Relaxed surfaces of HgSnBi2 (Pmmn)

Miller indices refer to the conventional cell with roughly a = 3.4 Å, b = 6.3 Å, c = 11.4 Å. A slab's termination, or an adsorbate's site, needn't be the most stable one. Unless it was free, the lattice is the bulk crystal's, which may come from another functional.

A (001) slab (4 Bi, 2 Hg and 2 Sn atoms), relaxed in RPBE with the first 4 atoms held:
8
Lattice="3.4187 0 0 0 6.3281 0 0 0 23.5793" pbc="T T F"
Hg 2.564 4.746 5.906
Bi 2.564 1.582 6.374
Bi 0.855 4.746 9.037
Sn 0.855 1.582 9.21
Sn 2.564 4.746 11.86
Bi 2.564 1.582 12.019
Bi 0.855 4.746 14.706
Hg 0.855 1.582 15.169

A (001) slab with C added as an adsorbate (8 Bi, 1 C, 4 Hg and 4 Sn atoms), relaxed in RPBE with the first 8 atoms held:
17
Lattice="-6.8374 0 0 -3.4187 -6.3281 0 0 0 23.5793" pbc="T T F"
Hg -4.273 -1.582 5.906
Hg -0.855 -1.582 5.906
Bi -7.692 -4.746 6.374
Bi -4.273 -4.746 6.374
Bi -5.983 -1.582 9.037
Bi -2.564 -1.582 9.037
Sn -5.983 -4.746 9.21
Sn -2.564 -4.746 9.21
Sn -3.882 -1.533 11.757
Sn -7.173 -1.522 11.984
Bi -7.845 -4.669 12.121
Bi -4.261 -4.57 12.57
Bi -2.789 -2.296 14.768
Bi -6.112 -2.649 14.912
Hg -8.353 -5.432 15.302
C -4.57 -1.271 15.715
Hg -4.67 -5.565 19.46

A (001) slab with C added as an adsorbate (8 Bi, 1 C, 4 Hg and 4 Sn atoms), relaxed in RPBE with the first 8 atoms held:
17
Lattice="-6.8374 0 0 -3.4187 -6.3281 0 0 0 23.5793" pbc="T T F"
Hg -4.273 -1.582 5.906
Hg -0.855 -1.582 5.906
Bi -7.692 -4.746 6.374
Bi -4.273 -4.746 6.374
Bi -5.983 -1.582 9.037
Bi -2.564 -1.582 9.037
Sn -5.983 -4.746 9.21
Sn -2.564 -4.746 9.21
Sn -7.692 -2.102 11.655
Sn -4.273 -1.66 11.712
Bi -4.273 -4.902 12.11
Bi -7.692 -4.994 12.542
C -0.855 -0.63 13.325
Bi -6.137 -0.73 15.042
Bi -2.41 -0.73 15.042
Hg -5.954 -3.851 15.401
Hg -2.593 -3.851 15.401

A (001) slab with N added as an adsorbate (8 Bi, 4 Hg, 1 N and 4 Sn atoms), relaxed in RPBE with the first 8 atoms held:
17
Lattice="-6.8374 0 0 -3.4187 -6.3281 0 0 0 23.5793" pbc="T T F"
Hg -4.273 -1.582 5.906
Hg -0.855 -1.582 5.906
Bi -7.692 -4.746 6.374
Bi -4.273 -4.746 6.374
Bi -5.983 -1.582 9.037
Bi -2.564 -1.582 9.037
Sn -5.983 -4.746 9.21
Sn -2.564 -4.746 9.21
Sn -2.026 -1.916 11.989
Sn -5.918 -1.297 12.042
Bi -7.738 -4.863 12.336
Bi -4.591 -3.786 13.165
Bi -3.029 -1.512 14.863
Bi -7.123 -4.136 15.323
N -1.4 -2.43 15.802
Hg -5.765 -1.025 18.873
Hg -5.724 -5.413 21.284

A (001) slab with N added as an adsorbate (8 Bi, 4 Hg, 1 N and 4 Sn atoms), relaxed in RPBE with the first 8 atoms held:
17
Lattice="-6.8374 0 0 -3.4187 -6.3281 0 0 0 23.5793" pbc="T T F"
Hg -4.273 -1.582 5.906
Hg -0.855 -1.582 5.906
Bi -7.692 -4.746 6.374
Bi -4.273 -4.746 6.374
Bi -5.983 -1.582 9.037
Bi -2.564 -1.582 9.037
Sn -5.983 -4.746 9.21
Sn -2.564 -4.746 9.21
Sn -7.298 -1.446 11.751
Sn -3.667 -1.798 11.935
Bi -4.65 -4.733 12.26
Bi -8.434 -4.676 13.032
Bi -5.913 -1.167 14.545
Bi -2.51 -2.49 15.162
N -1.018 -1.058 15.431
Hg -5.629 -4.58 16.698
Hg -8.816 -4.977 19.871

A (001) slab with N added as an adsorbate (8 Bi, 4 Hg, 1 N and 4 Sn atoms), relaxed in RPBE with the first 8 atoms held:
17
Lattice="-6.8374 0 0 -3.4187 -6.3281 0 0 0 23.5793" pbc="T T F"
Hg -4.273 -1.582 5.906
Hg -0.855 -1.582 5.906
Bi -7.692 -4.746 6.374
Bi -4.273 -4.746 6.374
Bi -5.983 -1.582 9.037
Bi -2.564 -1.582 9.037
Sn -5.983 -4.746 9.21
Sn -2.564 -4.746 9.21
Sn -4.273 -1.741 11.723
Sn -7.692 -2.051 11.777
Bi -4.273 -4.921 12.066
Bi -7.692 -5.077 12.566
N -0.855 -0.656 13.514
Bi -6.134 -0.698 15.164
Bi -2.413 -0.698 15.164
Hg -5.95 -3.825 15.4
Hg -2.596 -3.825 15.4

A (001) slab with CO added as an adsorbate (8 Bi, 1 C, 4 Hg, 1 O and 4 Sn atoms), relaxed in RPBE with the first 8 atoms held:
18
Lattice="-6.8374 0 0 -3.4187 -6.3281 0 0 0 23.5793" pbc="T T F"
Hg -4.273 -1.582 5.906
Hg -0.855 -1.582 5.906
Bi -7.692 -4.746 6.374
Bi -4.273 -4.746 6.374
Bi -5.983 -1.582 9.037
Bi -2.564 -1.582 9.037
Sn -5.983 -4.746 9.21
Sn -2.564 -4.746 9.21
Sn -4.273 -1.579 11.797
Sn -0.855 -1.58 11.88
Bi -7.692 -4.757 12.025
Bi -4.273 -4.73 12.024
Bi -5.864 -1.591 14.678
Bi -2.683 -1.591 14.678
Hg -9.402 -4.756 15.12
Hg -5.982 -4.756 15.12
C -7.692 -2.64 19.541
O -0.855 -1.562 19.912

A (001) slab (8 Bi, 4 Hg and 4 Sn atoms), relaxed in RPBE with the first 8 atoms held:
16
Lattice="-6.8374 0 0 -3.4187 -6.3281 0 0 0 23.5793" pbc="T T F"
Hg -4.273 -1.582 5.906
Hg -0.855 -1.582 5.906
Bi -7.692 -4.746 6.374
Bi -4.273 -4.746 6.374
Bi -5.983 -1.582 9.037
Bi -2.564 -1.582 9.037
Sn -5.983 -4.746 9.21
Sn -2.564 -4.746 9.21
Sn -4.273 -1.579 11.797
Sn -0.855 -1.58 11.88
Bi -7.692 -4.757 12.025
Bi -4.273 -4.73 12.024
Bi -5.864 -1.591 14.678
Bi -2.683 -1.591 14.678
Hg -9.402 -4.756 15.12
Hg -5.982 -4.756 15.12

A (001) slab with CO2H added as an adsorbate (8 Bi, 1 C, 1 H, 4 Hg, 2 O and 4 Sn atoms), relaxed in RPBE with the first 8 atoms held:
20
Lattice="-6.8374 0 0 -3.4187 -6.3281 0 0 0 23.5793" pbc="T T F"
Hg -4.273 -1.582 5.906
Hg -0.855 -1.582 5.906
Bi -7.692 -4.746 6.374
Bi -4.273 -4.746 6.374
Bi -5.983 -1.582 9.037
Bi -2.564 -1.582 9.037
Sn -5.983 -4.746 9.21
Sn -2.564 -4.746 9.21
Sn -4.297 -1.575 11.701
Sn -0.883 -1.614 11.705
Bi -7.786 -4.749 12.236
Bi -4.109 -4.751 12.331
Bi -5.183 -4.468 15.243
Hg -1.974 -1.048 15.63
Bi -2.244 -3.955 16.124
Hg -5.694 -1.159 17.406
C -2.875 -3.691 18.409
O -3.839 -4.188 18.953
O -1.946 -2.936 19.084
H -2.231 -2.909 20.025

A (001) slab (8 Bi, 4 Hg and 4 Sn atoms), relaxed in RPBE with the first 8 atoms held:
16
Lattice="-6.8374 0 0 -3.4187 -6.3281 0 0 0 23.5793" pbc="T T F"
Hg -4.273 -1.582 5.906
Hg -0.855 -1.582 5.906
Bi -7.692 -4.746 6.374
Bi -4.273 -4.746 6.374
Bi -5.983 -1.582 9.037
Bi -2.564 -1.582 9.037
Sn -5.983 -4.746 9.21
Sn -2.564 -4.746 9.21
Sn -7.693 -1.585 11.741
Sn -4.272 -1.586 11.71
Bi -7.78 -4.769 12.356
Bi -4.159 -4.736 12.356
Hg -4.258 -1.589 15.29
Bi -7.531 -4.987 15.426
Bi -4.407 -4.529 15.424
Hg -1.108 -1.235 19.342

A (001) slab with CO added as an adsorbate (8 Bi, 1 C, 4 Hg, 1 O and 4 Sn atoms), relaxed in RPBE with the first 8 atoms held:
18
Lattice="-6.8374 0 0 -3.4187 -6.3281 0 0 0 23.5793" pbc="T T F"
Hg -4.273 -1.582 5.906
Hg -0.855 -1.582 5.906
Bi -7.692 -4.746 6.374
Bi -4.273 -4.746 6.374
Bi -5.983 -1.582 9.037
Bi -2.564 -1.582 9.037
Sn -5.983 -4.746 9.21
Sn -2.564 -4.746 9.21
Sn -4.274 -1.583 11.709
Sn -0.855 -1.583 11.739
Bi -7.798 -4.764 12.355
Bi -4.175 -4.734 12.353
Hg -4.28 -1.597 15.283
Bi -7.549 -4.985 15.423
Bi -4.427 -4.528 15.421
Hg -1.145 -1.781 19.187
C -8.009 -5.913 20.734
O -8.046 -5.489 21.792

A (001) slab with H added as an adsorbate (8 Bi, 1 H, 4 Hg and 4 Sn atoms), relaxed in RPBE with the first 8 atoms held:
17
Lattice="-6.8374 0 0 -3.4187 -6.3281 0 0 0 23.5793" pbc="T T F"
Hg -4.273 -1.582 5.906
Hg -0.855 -1.582 5.906
Bi -7.692 -4.746 6.374
Bi -4.273 -4.746 6.374
Bi -5.983 -1.582 9.037
Bi -2.564 -1.582 9.037
Sn -5.983 -4.746 9.21
Sn -2.564 -4.746 9.21
Sn -7.685 -1.582 11.756
Sn -4.28 -1.582 11.756
Bi -7.692 -4.746 12.063
Bi -4.273 -4.746 12.063
Bi -5.983 -1.582 14.674
Hg -9.401 -4.758 15.23
Hg -5.983 -4.734 15.23
Bi -2.564 -1.582 15.466
H -2.564 -1.582 17.293

A (001) slab with H added as an adsorbate (8 Bi, 1 H, 4 Hg and 4 Sn atoms), relaxed in RPBE with the first 8 atoms held:
17
Lattice="-6.8374 0 0 -3.4187 -6.3281 0 0 0 23.5793" pbc="T T F"
Hg -4.273 -1.582 5.906
Hg -0.855 -1.582 5.906
Bi -7.692 -4.746 6.374
Bi -4.273 -4.746 6.374
Bi -5.983 -1.582 9.037
Bi -2.564 -1.582 9.037
Sn -5.983 -4.746 9.21
Sn -2.564 -4.746 9.21
Sn -7.683 -1.652 11.788
Sn -4.283 -1.652 11.788
Bi -7.56 -4.827 12.213
Bi -4.405 -4.827 12.213
Bi -2.564 -0.89 14.49
Bi -5.983 -1.171 14.631
Hg -2.564 -4.659 15.259
H -2.564 -2.829 15.371
Hg -5.983 -4.197 16.222

A (001) slab (8 Bi, 4 Hg and 4 Sn atoms), relaxed in RPBE with the first 8 atoms held:
16
Lattice="-6.8374 0 0 -3.4187 -6.3281 0 0 0 23.5793" pbc="T T F"
Hg -4.273 -1.582 5.906
Hg -0.855 -1.582 5.906
Bi -7.692 -4.746 6.374
Bi -4.273 -4.746 6.374
Bi -5.983 -1.582 9.037
Bi -2.564 -1.582 9.037
Sn -5.983 -4.746 9.21
Sn -2.564 -4.746 9.21
Sn -7.691 -1.582 11.854
Sn -4.274 -1.582 11.854
Bi -7.692 -4.746 12.005
Bi -4.273 -4.746 12.005
Bi -5.983 -1.582 14.661
Bi -2.564 -1.582 14.66
Hg -5.983 -4.747 15.08
Hg -2.564 -4.745 15.08

A (001) slab with OH added as an adsorbate (8 Bi, 1 H, 4 Hg, 1 O and 4 Sn atoms), relaxed in RPBE with the first 8 atoms held:
18
Lattice="-6.8374 0 0 -3.4187 -6.3281 0 0 0 23.5793" pbc="T T F"
Hg -4.273 -1.582 5.906
Hg -0.855 -1.582 5.906
Bi -7.692 -4.746 6.374
Bi -4.273 -4.746 6.374
Bi -5.983 -1.582 9.037
Bi -2.564 -1.582 9.037
Sn -5.983 -4.746 9.21
Sn -2.564 -4.746 9.21
Sn -7.676 -1.611 11.705
Sn -4.261 -1.556 11.704
Bi -4.396 -4.771 12.3
Bi -7.633 -4.773 12.42
Bi -2.967 -4.934 15.119
Hg -2.842 -2 15.26
Bi -6.139 -5.42 15.746
O -6.203 -5.441 17.908
H -2.681 -0.014 18.259
Hg -6.139 -1.765 19.281

A (001) slab with OH added as an adsorbate (8 Bi, 1 H, 4 Hg, 1 O and 4 Sn atoms), relaxed in RPBE with the first 8 atoms held:
18
Lattice="-6.8374 0 0 -3.4187 -6.3281 0 0 0 23.5793" pbc="T T F"
Hg -4.273 -1.582 5.906
Hg -0.855 -1.582 5.906
Bi -7.692 -4.746 6.374
Bi -4.273 -4.746 6.374
Bi -5.983 -1.582 9.037
Bi -2.564 -1.582 9.037
Sn -5.983 -4.746 9.21
Sn -2.564 -4.746 9.21
Sn -4.273 -1.581 11.752
Sn -0.855 -1.581 11.902
Bi -7.692 -4.755 12.033
Bi -4.273 -4.731 12.028
Bi -5.924 -1.588 14.833
Bi -2.623 -1.588 14.833
Hg -9.399 -4.747 15.113
Hg -5.985 -4.747 15.113
O -7.692 -1.65 16.531
H -0.855 -0.81 17.029

A (001) slab with O added as an adsorbate (8 Bi, 4 Hg, 1 O and 4 Sn atoms), relaxed in RPBE with the first 8 atoms held:
17
Lattice="-6.8374 0 0 -3.4187 -6.3281 0 0 0 23.5793" pbc="T T F"
Hg -4.273 -1.582 5.906
Hg -0.855 -1.582 5.906
Bi -7.692 -4.746 6.374
Bi -4.273 -4.746 6.374
Bi -5.983 -1.582 9.037
Bi -2.564 -1.582 9.037
Sn -5.983 -4.746 9.21
Sn -2.564 -4.746 9.21
Sn -4.273 -1.582 11.639
Bi -7.692 -4.748 12.036
Bi -4.273 -4.745 12.036
Sn -0.855 -1.582 11.989
Bi -5.955 -1.582 14.906
Bi -2.592 -1.582 14.906
Hg -5.983 -4.746 15.097
Hg -2.564 -4.746 15.097
O -0.855 -1.582 16.156

A (101) slab (48 Bi, 24 Hg and 24 Sn atoms), relaxed in r2SCAN+rVV10 with the first 28 atoms held:
96
Lattice="6.1719 0 0 0 23.6243 0 0 0 33.6195" pbc="T T F"
Bi 1.543 7.839 14.407
Hg 4.629 7.931 14.434
Bi 1.543 19.651 14.407
Hg 4.629 19.743 14.434
Sn 1.543 4.653 15.204
Bi 4.629 4.709 15.221
Sn 1.543 16.465 15.204
Bi 4.629 16.521 15.221
Bi 1.543 1.494 16.009
Sn 4.629 1.55 16.026
Bi 1.543 13.306 16.009
Sn 4.629 13.363 16.026
Hg 1.543 10.085 16.796
Bi 4.629 10.176 16.823
Hg 1.543 21.897 16.796
Bi 4.629 21.988 16.823
Bi 1.543 6.904 17.595
Hg 4.629 6.996 17.622
Bi 1.543 18.717 17.595
Hg 4.629 18.808 17.622
Sn 1.543 3.718 18.393
Bi 4.629 3.774 18.409
Sn 1.543 15.53 18.393
Bi 4.629 15.587 18.409
Bi 1.543 0.559 19.198
Sn 4.629 0.616 19.215
Bi 1.543 12.371 19.198
Sn 4.629 12.428 19.215
Bi 4.629 0.118 7.338
Hg 1.543 0.263 7.496
Bi 1.543 20.586 7.824
Hg 4.629 20.887 7.962
Bi 1.543 9.441 8.058
Bi 4.629 6.084 8.429
Hg 4.629 9.296 8.432
Bi 4.629 17.965 8.45
Sn 1.543 6.537 8.842
Sn 1.543 17.799 9.043
Sn 4.629 3.13 9.214
Bi 1.543 14.762 9.24
Bi 1.543 3.273 9.706
Sn 4.629 14.954 9.948
Bi 4.629 11.849 10.308
Bi 4.629 0.165 10.369
Hg 1.543 11.818 10.382
Hg 1.543 0.318 10.505
Bi 1.543 21.004 10.797
Bi 1.543 8.679 11.074
Hg 4.629 20.84 11.152
Bi 4.629 5.424 11.456
Hg 4.629 8.629 11.485
Bi 4.629 17.87 11.508
Sn 1.543 5.493 12.026
Sn 1.543 17.773 12.004
Bi 1.543 14.723 12.341
Bi 1.543 2.375 12.885
Sn 4.629 2.573 12.908
Sn 4.629 14.484 12.907
Bi 4.629 11.401 13.382
Hg 1.543 11.139 13.561
Hg 1.543 22.768 13.71
Bi 4.629 22.87 13.809
Hg 1.543 9.253 19.905
Bi 4.629 9.3 19.881
Hg 1.543 20.992 20.083
Bi 4.629 20.903 20.272
Hg 4.629 5.987 20.765
Hg 4.629 17.707 20.765
Bi 1.543 17.792 20.795
Bi 1.543 5.881 20.902
Sn 1.543 2.734 21.585
Bi 4.629 14.527 21.565
Sn 1.543 14.685 21.671
Bi 4.629 2.747 21.958
Sn 4.629 23.299 22.19
Sn 4.629 11.438 22.432
Bi 1.543 23.174 22.637
Hg 1.543 8.389 22.871
Bi 1.543 11.633 22.853
Bi 4.629 8.286 23.238
Bi 4.629 19.872 23.216
Hg 1.543 19.918 23.355
Bi 1.543 4.885 23.935
Hg 4.629 16.789 23.926
Bi 1.543 16.751 23.978
Hg 4.629 5.087 24.151
Bi 4.629 13.626 24.66
Sn 1.543 1.598 24.884
Bi 4.629 1.984 24.965
Sn 4.629 22.515 25.036
Sn 1.543 13.796 25.082
Sn 4.629 10.356 25.536
Bi 1.543 22.213 25.617
Hg 1.543 7.508 25.79
Bi 1.543 10.772 25.821
Bi 4.629 7.356 26.201

A (124) slab (24 Bi, 12 Hg and 12 Sn atoms), relaxed in r2SCAN+rVV10 with the first 18 atoms held:
48
Lattice="9.0698 0 0 0.6699 14.5016 0 0 0 24.2451" pbc="T T F"
Bi 1.659 11.818 9.904
Sn 2.206 0.214 10.77
Bi 6.741 0.26 10.806
Bi 2.541 7.534 10.825
Hg 7.076 7.459 10.765
Bi 3.424 3.134 11.653
Hg 7.959 3.209 11.713
Bi 8.294 10.408 11.671
Sn 3.759 10.454 11.708
Hg 4.641 6.049 12.532
Sn 9.511 13.305 12.537
Bi 9.176 6.124 12.592
Bi 4.976 13.351 12.574
Bi 0.989 1.724 13.421
Bi 5.859 8.998 13.439
Hg 5.524 1.798 13.48
Sn 1.324 9.043 13.476
Bi 2.541 11.941 14.341
Bi 2.455 1.901 6.736
Sn 6.926 3.183 7.253
Hg 2.578 4.736 7.297
Hg 3.289 9.876 7.83
Bi 8.542 5.67 8.096
Bi 3.863 13.42 8.19
Bi 4.309 6.885 8.345
Bi 6.608 9.196 8.441
Sn 8.459 13.279 8.386
Bi 0.083 1.616 8.658
Sn 4.544 1.807 8.922
Hg 0.503 8.784 8.958
Bi 6.019 4.69 9.785
Sn 5.98 11.916 9.78
Hg 1.249 4.361 10.058
Hg 2.281 4.897 14.187
Bi 6.581 4.568 14.46
Sn 7.29 11.844 14.466
Hg 3.027 0.474 15.287
Sn 8.056 7.451 15.323
Bi 3.447 7.642 15.587
Bi 5.992 0.062 15.804
Bi 8.291 2.372 15.9
Sn 4.811 10.48 15.859
Bi 4.058 3.588 16.149
Bi 9.407 10.339 16.055
Hg 0.911 13.883 16.415
Hg 0.952 4.522 16.948
Sn 5.673 6.075 16.992
Bi 1.075 7.356 17.509

A (113) slab (20 Bi, 10 Hg and 10 Sn atoms), relaxed in r2SCAN+rVV10 with the first 16 atoms held:
40
Lattice="7.0096 0 0 -2.2838 14.3363 0 0 0 25.5027" pbc="T T F"
Bi 1.752 12.311 10.718
Hg 2.894 5.195 10.759
Sn 4.824 1.088 11.279
Bi 3.682 8.326 11.333
Bi 5.611 4.224 11.857
Sn 4.47 11.462 11.911
Hg -0.611 7.355 12.431
Bi 0.531 0.239 12.471
Bi 0.177 10.52 13.031
Hg 1.319 3.404 13.072
Bi 2.107 6.535 13.646
Sn 0.965 13.633 13.592
Bi 4.036 2.433 14.17
Sn 2.894 9.671 14.224
Hg 4.824 5.563 14.744
Bi 3.682 12.784 14.785
Bi 2.061 7.494 7.062
Sn 2.939 0.315 7.345
Bi 3.865 3.184 7.444
Hg 2.571 10.245 7.81
Bi 3.17 13.118 8.047
Hg 4.524 6.782 8.381
Sn 6.371 3.26 9.098
Bi 0.275 6.232 9.264
Bi -1.572 10.202 9.297
Sn -1.072 13.374 9.631
Bi 2.233 2.217 9.831
Hg 1.01 9.115 10.195
Hg 6.708 1.644 15.308
Bi 5.485 8.542 15.672
Sn -0.503 11.721 15.872
Bi 2.281 0.557 16.206
Bi 0.433 4.527 16.239
Sn 1.347 7.498 16.404
Hg 3.194 3.977 17.122
Bi 2.264 11.977 17.455
Hg 5.147 0.514 17.693
Bi 3.853 7.574 18.058
Sn 4.779 10.443 18.158
Bi 5.657 3.265 18.441

A (013) slab (32 Bi, 16 Hg and 16 Sn atoms), relaxed in r2SCAN+rVV10 with the first 24 atoms held:
64
Lattice="6.6459 0 0 0 21.7099 0 0 0 26.5948" pbc="T T F"
Hg 0.831 21.658 11.227
Hg 4.154 21.658 11.227
Bi 0.831 10.769 11.283
Bi 4.154 10.769 11.283
Bi 2.492 6.688 12.039
Bi 5.815 6.688 12.039
Sn 2.492 17.497 12.114
Sn 5.815 17.497 12.114
Sn 0.831 13.432 12.845
Sn 4.154 13.432 12.845
Bi 0.831 2.531 12.92
Bi 4.154 2.531 12.92
Hg 2.492 9.27 13.731
Hg 5.815 9.27 13.731
Bi 2.492 20.16 13.675
Bi 5.815 20.16 13.675
Hg 0.831 5.212 14.45
Hg 4.154 5.212 14.45
Bi 0.831 16.033 14.506
Bi 4.154 16.033 14.506
Sn 2.492 1.051 15.336
Sn 5.815 1.051 15.336
Bi 2.492 11.952 15.261
Bi 5.815 11.952 15.261
Bi 0.725 5.959 7.257
Bi 4.278 5.973 7.254
Bi 2.489 9.506 7.291
Bi 5.822 9.556 7.316
Hg 0.812 16.413 7.886
Hg 4.127 16.401 7.916
Hg 2.495 21.582 8.021
Bi 0.94 3.122 8.283
Bi 4.08 3.134 8.277
Hg 5.814 0.259 8.576
Sn 2.497 12.059 8.902
Sn 5.811 12.086 8.933
Sn 0.851 7.972 9.506
Sn 4.152 7.98 9.51
Bi 0.862 19.027 9.804
Bi 4.128 19.027 9.799
Bi 2.483 14.834 10.523
Bi 5.824 14.843 10.503
Hg 5.831 4.141 10.588
Hg 2.512 4.122 10.684
Sn 0.825 18.745 16.002
Sn 4.157 18.744 16.006
Bi 0.823 7.677 16.121
Bi 4.153 7.676 16.119
Bi 2.487 3.785 17.034
Bi 5.81 3.757 17.04
Hg 5.847 15.088 17.068
Hg 2.504 15.291 17.288
Bi 0.782 21.387 17.767
Bi 4.189 21.381 17.775
Bi 5.678 12.376 18.291
Bi 2.624 12.46 18.263
Bi 5.822 17.663 18.438
Bi 2.478 17.951 18.523
Sn 2.488 6.541 18.593
Sn 5.811 6.503 18.59
Hg 5.796 9.422 18.783
Hg 2.475 9.484 18.759
Sn 0.846 2.335 19.268
Sn 4.129 2.333 19.269

A (130) slab (24 Bi, 12 Hg and 12 Sn atoms), relaxed in r2SCAN+rVV10 with the first 16 atoms held:
48
Lattice="11.3351 0 0 0 11.7248 0 0 0 24.0806" pbc="T T F"
Bi 1.461 1.095 10.728
Bi 7.099 1.095 10.728
Bi 4.236 6.957 10.728
Bi 9.874 6.957 10.728
Sn 4.295 2.508 11.603
Hg 9.969 2.508 11.603
Hg 1.366 8.37 11.603
Sn 7.041 8.37 11.603
Bi 1.461 3.92 12.478
Bi 7.099 3.92 12.478
Bi 4.236 9.783 12.478
Bi 9.874 9.783 12.478
Sn 4.295 5.333 13.352
Hg 9.969 5.333 13.352
Hg 1.366 11.195 13.352
Sn 7.041 11.195 13.352
Bi 4.119 1.347 7.202
Bi 7.216 7.209 7.202
Bi 9.786 0.923 7.496
Hg 1.289 1.209 7.471
Bi 1.549 6.785 7.496
Hg 10.046 7.072 7.471
Sn 7.041 2.661 8.086
Sn 4.294 8.523 8.086
Bi 9.815 3.698 8.877
Bi 4.284 3.95 8.905
Bi 1.52 9.56 8.877
Bi 7.052 9.813 8.905
Sn 7.093 5.517 9.658
Sn 4.242 11.38 9.658
Hg 1.372 5.371 9.983
Hg 9.963 11.233 9.983
Bi 9.809 1.39 14.378
Bi 1.526 7.252 14.378
Bi 4.313 1.103 14.602
Bi 7.022 6.965 14.602
Hg 1.401 1.93 15.06
Sn 7.027 2.438 15.063
Hg 9.934 7.792 15.06
Sn 4.308 8.3 15.063
Bi 9.834 4.074 15.97
Bi 1.501 9.936 15.97
Bi 4.189 3.87 16.085
Hg 1.372 4.768 16.121
Bi 7.146 9.732 16.085
Hg 9.963 10.63 16.121
Sn 6.992 4.927 16.887
Sn 4.343 10.79 16.887

A (105) slab (24 Bi, 12 Hg and 12 Sn atoms), relaxed in r2SCAN+rVV10 with the first 18 atoms held:
48
Lattice="6.1719 0 0 0 20.1131 0 0 0 25.2527" pbc="T T F"
Sn 1.543 0.537 10.483
Bi 1.543 14.952 10.975
Sn 4.629 14.985 11.024
Hg 1.543 9.217 11.414
Bi 4.629 9.27 11.493
Bi 1.543 3.506 11.887
Hg 4.629 3.56 11.966
Sn 1.543 17.905 12.356
Bi 4.629 17.938 12.405
Bi 1.543 12.207 12.848
Sn 4.629 12.24 12.897
Hg 1.543 6.472 13.286
Bi 4.629 6.525 13.365
Bi 1.543 0.761 13.76
Hg 4.629 0.815 13.839
Sn 1.543 15.16 14.229
Bi 4.629 15.193 14.277
Sn 4.629 9.495 14.769
Sn 4.629 0.094 7.322
Bi 1.543 0.402 7.432
Hg 1.543 14.631 7.823
Bi 4.629 14.851 7.871
Bi 4.629 3.044 8.143
Bi 1.543 8.991 8.208
Hg 4.629 8.869 8.35
Sn 1.543 3.376 8.832
Bi 1.543 17.782 9.038
Sn 4.629 17.754 9.265
Hg 1.543 11.823 9.448
Bi 4.629 12.185 9.551
Hg 4.629 6.063 9.894
Bi 1.543 6.38 9.859
Bi 4.629 0.911 10.363
Bi 1.543 9.121 14.89
Bi 4.629 3.651 15.393
Hg 1.543 3.968 15.359
Bi 1.543 17.959 15.702
Hg 4.629 18.321 15.805
Sn 1.543 12.39 15.987
Bi 4.629 12.363 16.214
Sn 4.629 6.655 16.421
Hg 1.543 1.162 16.903
Bi 4.629 1.04 17.044
Bi 1.543 6.987 17.11
Bi 1.543 15.294 17.382
Hg 4.629 15.514 17.429
Bi 4.629 9.629 17.82
Sn 1.543 9.937 17.931

A (123) slab (24 Bi, 12 Hg and 12 Sn atoms), relaxed in r2SCAN+rVV10 with the first 18 atoms held:
48
Lattice="9.0698 0 0 -1.765 13.21 0 0 0 25.6619" pbc="T T F"
Bi -0.776 11.909 10.64
Sn 2.206 1.687 11.111
Bi 6.741 1.737 11.141
Bi 3.424 4.698 11.595
Hg 7.959 4.78 11.645
Hg 4.641 7.705 12.077
Bi 0.106 7.787 12.126
Bi 5.859 10.748 12.581
Sn 1.324 10.799 12.611
Sn 8.841 0.525 13.051
Bi 4.306 0.576 13.081
Bi 0.989 3.537 13.536
Hg 5.524 3.619 13.585
Hg 2.206 6.544 14.017
Bi 6.741 6.626 14.066
Bi 3.424 9.587 14.521
Sn -1.111 9.637 14.551
Bi 0.106 12.625 15.021
Bi 8.173 6.496 6.882
Sn 6.793 3.73 7.233
Bi 1.628 4.853 7.439
Hg 3.806 6.851 7.764
Bi 5.187 9.593 8.126
Hg 0.501 8.862 8.26
Bi 3.141 0.3 8.635
Bi -0.112 2.359 8.847
Sn 5.898 12.751 8.946
Sn 4.608 3.023 9.183
Bi 6.371 5.977 9.345
Hg 1.209 6.079 10
Bi 2.923 9.161 10.112
Hg 7.18 8.914 10.152
Sn 3.371 12.196 10.515
Sn 5.029 12.338 15.147
Bi 7.242 2.163 15.55
Hg 2.985 2.41 15.509
Hg -0.114 5.245 15.662
Bi 3.794 5.347 16.317
Sn 5.557 8.301 16.479
Sn 2.502 11.783 16.716
Bi 1.207 8.965 16.815
Bi 7.024 11.024 17.027
Hg 0.594 2.462 17.402
Bi 4.978 1.731 17.536
Hg 6.359 4.473 17.898
Bi -0.533 6.471 18.223
Sn 3.372 7.594 18.429
Bi 1.992 4.828 18.78
